Relaxed structures from a DFT study of these cases:
- the reaction Si* + CH3COOH(g) → Si(CH3COO)* + H* (on O) at a top Si atom (originally bonded to 4 O) on amorphous SiO2 with 1.4 free OH per nm²
- a top Si atom (originally bonded to 4 O) carrying 1 CH3COO (the surface has 1 H on its O atoms) on amorphous SiO2 with 1.4 free OH per nm²

They can include metastable forms and reference structures, such as a clean host or a free molecule. Learned potentials proposed many of the starting structures, and made any amorphous part.

A slab (C2H12O60Si29), relaxed in r2SCAN+rVV10 with the first 34 atoms held:
103
Lattice="12.0481 0 0 -0.1842 12.0409 0 0 0 30" pbc="T T F"
H 6.495 8.504 6
H 1.397 2.37 6.221
H 5.891 4.253 6.189
H 11.44 11.547 6.235
O 0.269 11.591 6.618
O 0.771 2.226 6.933
O 8.161 3.645 7.092
H 10.633 4.226 7.212
Si 6.606 3.958 7.436
Si 6.571 8.685 7.449
Si 0.771 0.764 7.654
O 7.192 10.182 7.744
H 2.94 4.14 7.884
Si 9.444 3.98 8.027
O 5.941 2.668 8.148
O 7.549 7.546 8.092
O 5.076 8.57 8.086
O 2.237 0.405 8.21
O 6.488 5.182 8.481
O 9.145 0.083 8.704
O 11.695 0.874 8.784
O 9.067 5.368 8.81
O 3.884 10.753 8.875
O 9.703 2.679 8.951
Si 7.654 6.183 8.968
Si 7.948 10.878 9.001
Si 3.326 0.06 9.346
Si 10.2 1.178 9.301
Si 4.285 9.267 9.312
O 8.806 9.659 9.647
O 2.968 8.441 9.835
O 6.863 11.426 10.101
O 5.329 9.28 10.562
O 2.308 11.819 10.685
Si 2.954 4.299 9.367
O 4.471 1.151 9.648
Si 5.327 2.512 9.627
O 2.984 5.888 9.577
O 4.323 3.71 9.997
O 1.727 3.643 10.227
O 7.335 6.42 10.534
O 6.581 2.625 10.632
Si 2.839 7.065 10.645
O 10.49 1.111 10.874
Si 9.114 9.477 11.295
O 1.406 6.917 11.389
O 9.131 3.251 11.542
Si 7.717 2.484 11.742
O 4.085 7.125 11.69
Si 7.093 11.601 11.675
O 8.142 0.915 11.831
Si 1.325 3.364 11.786
O 8.968 7.939 11.799
O 10.534 10.066 11.83
Si 10.434 2.333 11.931
O 11.764 3.234 11.894
Si 5.038 8.432 11.941
Si 7.655 6.986 12.015
O 7.968 10.317 12.082
Si 2.03 0.299 12.165
O 1.996 1.943 12.243
O 6.43 7.914 12.533
O 0.373 11.771 12.559
O 5.811 11.892 12.626
O 1.753 4.679 12.699
Si 1.138 6.218 12.829
O 4.277 9.441 12.916
O 7.784 5.792 13.096
Si 11.327 10.698 13.119
O 7.155 2.878 13.171
O 11.627 6.054 13.243
O 2.932 11.771 13.23
O 10.215 1.627 13.349
O 0.115 9.497 13.846
O 1.747 7.294 13.909
Si 3.687 10.521 13.946
Si 9.321 0.57 14.236
O 10.251 11.377 14.186
Si 6.283 0.016 14.256
O 7.715 11.717 14.302
O 9.654 4.825 14.557
Si 8.108 5.348 14.642
Si 1.316 8.719 14.626
Si 11.019 5.65 14.699
Si 7.345 2.569 14.753
O 2.59 9.704 14.81
O 4.929 11.097 14.855
O 6.134 1.477 14.983
O 8.719 1.791 15.217
O 7.27 4.09 15.301
H 2.381 3.253 15.375
O 0.062 4.583 15.361
O 7.888 6.597 15.632
O 10.656 6.92 15.621
H 8.701 7.067 15.862
H 11.346 7.577 15.867
O 0.751 8.352 16.107
C 1.119 4.741 16.174
C 1.9 3.479 16.33
H 1.116 7.526 16.487
H 1.233 2.648 16.557
O 1.409 5.794 16.699
H 2.656 3.597 17.099

A slab (C2H12O60Si29), relaxed in r2SCAN+rVV10 with the first 34 atoms held:
103
Lattice="12.0481 0 0 -0.1842 12.0409 0 0 0 30" pbc="T T F"
H 6.495 8.504 6
H 1.397 2.37 6.221
H 5.891 4.253 6.189
H 11.44 11.547 6.235
O 0.269 11.591 6.618
O 0.771 2.226 6.933
O 8.161 3.645 7.092
H 10.633 4.226 7.212
Si 6.606 3.958 7.436
Si 6.571 8.685 7.449
Si 0.771 0.764 7.654
O 7.192 10.182 7.744
H 2.94 4.14 7.884
Si 9.444 3.98 8.027
O 5.941 2.668 8.148
O 7.549 7.546 8.092
O 5.076 8.57 8.086
O 2.237 0.405 8.21
O 6.488 5.182 8.481
O 9.145 0.083 8.704
O 11.695 0.874 8.784
O 9.067 5.368 8.81
O 3.884 10.753 8.875
O 9.703 2.679 8.951
Si 7.654 6.183 8.968
Si 7.948 10.878 9.001
Si 3.326 0.06 9.346
Si 10.2 1.178 9.301
Si 4.285 9.267 9.312
O 8.806 9.659 9.647
O 2.968 8.441 9.835
O 6.863 11.426 10.101
O 5.329 9.28 10.562
O 2.308 11.819 10.685
Si 2.955 4.299 9.366
O 4.472 1.15 9.648
Si 5.327 2.512 9.627
O 2.989 5.889 9.573
O 4.324 3.71 9.998
O 1.728 3.646 10.228
O 7.334 6.421 10.533
O 6.581 2.626 10.633
Si 2.839 7.064 10.643
O 10.493 1.113 10.874
Si 9.114 9.477 11.295
O 1.405 6.908 11.383
O 9.132 3.252 11.541
Si 7.719 2.484 11.741
O 4.084 7.125 11.69
Si 7.095 11.602 11.674
O 8.144 0.916 11.827
Si 1.327 3.365 11.787
O 8.967 7.939 11.799
O 10.535 10.064 11.834
Si 10.436 2.335 11.931
O 11.765 3.238 11.897
Si 5.036 8.433 11.941
Si 7.652 6.987 12.014
O 7.969 10.317 12.082
Si 2.031 0.299 12.165
O 1.995 1.942 12.243
O 6.428 7.916 12.533
O 0.376 11.767 12.561
O 5.813 11.894 12.626
O 1.76 4.678 12.702
Si 1.148 6.219 12.83
O 4.274 9.442 12.915
O 7.776 5.791 13.093
Si 11.329 10.696 13.122
O 7.158 2.876 13.171
O 2.936 11.775 13.23
O 10.216 1.628 13.348
O 11.643 6.053 13.263
O 1.766 7.306 13.893
O 0.113 9.495 13.854
Si 3.689 10.524 13.946
Si 9.324 0.571 14.237
O 10.254 11.379 14.188
Si 6.286 0.017 14.256
O 7.719 11.719 14.301
O 9.652 4.815 14.54
Si 8.111 5.346 14.636
Si 1.323 8.718 14.622
Si 11.026 5.618 14.705
Si 7.348 2.569 14.754
O 2.589 9.711 14.811
O 4.933 11.095 14.854
O 6.137 1.477 14.984
O 8.722 1.792 15.219
H 2.333 3.142 15.343
O 7.271 4.091 15.301
O 0.046 4.518 15.352
O 7.907 6.6 15.623
O 10.678 6.87 15.66
H 8.73 7.04 15.877
H 11.368 7.533 15.889
C 1.128 4.68 16.13
O 0.768 8.329 16.103
C 1.89 3.41 16.305
H 1.151 7.505 16.464
H 1.215 2.601 16.585
O 1.45 5.744 16.613
H 2.674 3.541 17.044

A slab (C2H12O60Si29), relaxed in r2SCAN+rVV10 with the first 34 atoms held:
103
Lattice="12.0481 0 0 -0.1842 12.0409 0 0 0 30" pbc="T T F"
H 6.495 8.504 6
H 1.397 2.37 6.221
H 5.891 4.253 6.189
H 11.44 11.547 6.235
O 0.269 11.591 6.618
O 0.771 2.226 6.933
O 8.161 3.645 7.092
H 10.633 4.226 7.212
Si 6.606 3.958 7.436
Si 6.571 8.685 7.449
Si 0.771 0.764 7.654
O 7.192 10.182 7.744
H 2.94 4.14 7.884
Si 9.444 3.98 8.027
O 5.941 2.668 8.148
O 7.549 7.546 8.092
O 5.076 8.57 8.086
O 2.237 0.405 8.21
O 6.488 5.182 8.481
O 9.145 0.083 8.704
O 11.695 0.874 8.784
O 9.067 5.368 8.81
O 3.884 10.753 8.875
O 9.703 2.679 8.951
Si 7.654 6.183 8.968
Si 7.948 10.878 9.001
Si 3.326 0.06 9.346
Si 10.2 1.178 9.301
Si 4.285 9.267 9.312
O 8.806 9.659 9.647
O 2.968 8.441 9.835
O 6.863 11.426 10.101
O 5.329 9.28 10.562
O 2.308 11.819 10.685
Si 2.954 4.298 9.366
Si 5.328 2.516 9.629
O 2.954 5.885 9.595
O 4.469 1.155 9.65
O 4.333 3.723 9.993
O 1.737 3.607 10.207
O 7.344 6.416 10.538
O 6.584 2.623 10.638
Si 2.823 7.071 10.657
O 10.481 1.097 10.873
Si 9.12 9.486 11.289
O 1.397 6.93 11.423
O 9.143 3.245 11.544
Si 7.723 2.49 11.747
O 4.08 7.128 11.691
Si 7.091 11.6 11.675
Si 1.346 3.355 11.774
O 8.978 7.949 11.791
O 10.541 10.081 11.802
O 8.134 0.918 11.854
Si 10.449 2.323 11.924
O 11.779 3.224 11.864
Si 5.034 8.433 11.944
Si 7.667 7 12.01
O 7.974 10.321 12.081
Si 2.035 0.297 12.166
O 2.013 1.939 12.246
O 6.43 7.91 12.529
O 0.369 11.791 12.557
O 5.809 11.885 12.627
O 1.812 4.677 12.653
Si 1.182 6.202 12.863
O 4.278 9.436 12.93
O 7.831 5.821 13.106
Si 11.342 10.686 13.098
O 7.174 2.913 13.176
O 2.928 11.762 13.235
O 10.23 1.616 13.344
O 11.698 5.926 13.351
O 0.145 9.479 13.773
O 1.759 7.288 13.937
Si 3.672 10.509 13.962
Si 9.325 0.552 14.218
O 10.259 11.363 14.168
Si 6.283 0.008 14.256
O 7.716 11.705 14.306
O 9.664 4.765 14.557
Si 8.147 5.335 14.627
Si 11.208 5.141 14.678
Si 1.296 8.708 14.658
Si 7.363 2.568 14.752
O 0.011 3.712 14.773
O 2.574 9.705 14.829
O 4.924 11.098 14.86
H 0.41 1.178 14.99
O 6.148 1.479 14.971
O 8.735 1.782 15.204
H 1.964 1.962 15.183
O 7.306 4.09 15.324
O 7.966 6.647 15.548
C 1.008 1.776 15.679
C 0.329 3.08 15.924
O 11.527 5.993 16.027
O 0.757 8.415 16.138
H 0.242 7.596 16.238
H 7.923 6.543 16.5
H 1.169 1.249 16.615
H 11.731 5.364 16.749
O 0.094 3.554 17.014

A slab (C2H12O60Si29), relaxed in r2SCAN+rVV10 with the first 34 atoms held:
103
Lattice="12.0481 0 0 -0.1842 12.0409 0 0 0 30" pbc="T T F"
H 6.495 8.504 6
H 1.397 2.37 6.221
H 5.891 4.253 6.189
H 11.44 11.547 6.235
O 0.269 11.591 6.618
O 0.771 2.226 6.933
O 8.161 3.645 7.092
H 10.633 4.226 7.212
Si 6.606 3.958 7.436
Si 6.571 8.685 7.449
Si 0.771 0.764 7.654
O 7.192 10.182 7.744
H 2.94 4.14 7.884
Si 9.444 3.98 8.027
O 5.941 2.668 8.148
O 7.549 7.546 8.092
O 5.076 8.57 8.086
O 2.237 0.405 8.21
O 6.488 5.182 8.481
O 9.145 0.083 8.704
O 11.695 0.874 8.784
O 9.067 5.368 8.81
O 3.884 10.753 8.875
O 9.703 2.679 8.951
Si 7.654 6.183 8.968
Si 7.948 10.878 9.001
Si 3.326 0.06 9.346
Si 10.2 1.178 9.301
Si 4.285 9.267 9.312
O 8.806 9.659 9.647
O 2.968 8.441 9.835
O 6.863 11.426 10.101
O 5.329 9.28 10.562
O 2.308 11.819 10.685
Si 2.953 4.305 9.367
O 4.47 1.152 9.647
Si 5.323 2.514 9.626
O 2.978 5.893 9.582
O 4.326 3.716 9.994
O 1.73 3.648 10.227
O 7.33 6.42 10.533
O 6.576 2.618 10.637
Si 2.83 7.068 10.654
O 10.469 1.098 10.875
Si 9.126 9.479 11.291
O 1.403 6.919 11.407
O 9.126 3.25 11.537
Si 7.711 2.489 11.747
O 4.084 7.126 11.692
Si 7.094 11.595 11.674
Si 1.322 3.366 11.785
O 8.969 7.941 11.789
O 10.552 10.057 11.819
O 8.128 0.918 11.863
Si 10.431 2.33 11.922
O 11.761 3.223 11.868
Si 5.03 8.435 11.942
Si 7.65 7.001 12.005
O 7.986 10.323 12.082
Si 2.032 0.308 12.163
O 2.005 1.95 12.235
O 6.429 7.925 12.532
O 0.363 11.799 12.537
O 5.809 11.869 12.625
O 1.713 4.682 12.706
Si 1.107 6.218 12.847
O 4.265 9.44 12.916
O 7.789 5.807 13.091
Si 11.344 10.705 13.102
O 7.16 2.909 13.176
O 11.578 6.06 13.222
O 2.923 11.765 13.233
O 10.21 1.644 13.349
O 0.153 9.541 13.842
O 1.7 7.295 13.927
Si 3.672 10.514 13.953
Si 9.316 0.569 14.215
O 10.249 11.385 14.155
O 7.715 11.7 14.313
Si 6.095 12.037 14.253
O 9.584 5.034 14.738
Si 7.992 5.378 14.653
Si 10.867 6.003 14.674
Si 1.306 8.72 14.662
Si 7.34 2.554 14.75
O 2.593 9.698 14.83
O 4.928 11.08 14.857
O 6.131 1.463 14.965
O 10.312 7.546 14.979
O 8.714 1.782 15.209
O 7.26 4.064 15.332
O 7.491 6.654 15.514
H 8.715 9.458 15.591
O -0.042 5.544 15.744
C 9.921 7.836 16.245
O 0.804 8.385 16.161
H 0.688 7.445 16.345
H 10.261 9.903 16.299
C 9.412 9.222 16.395
H 7.36 6.515 16.455
H 11.635 5.371 16.618
O 10.011 7.017 17.135
H 8.949 9.344 17.37
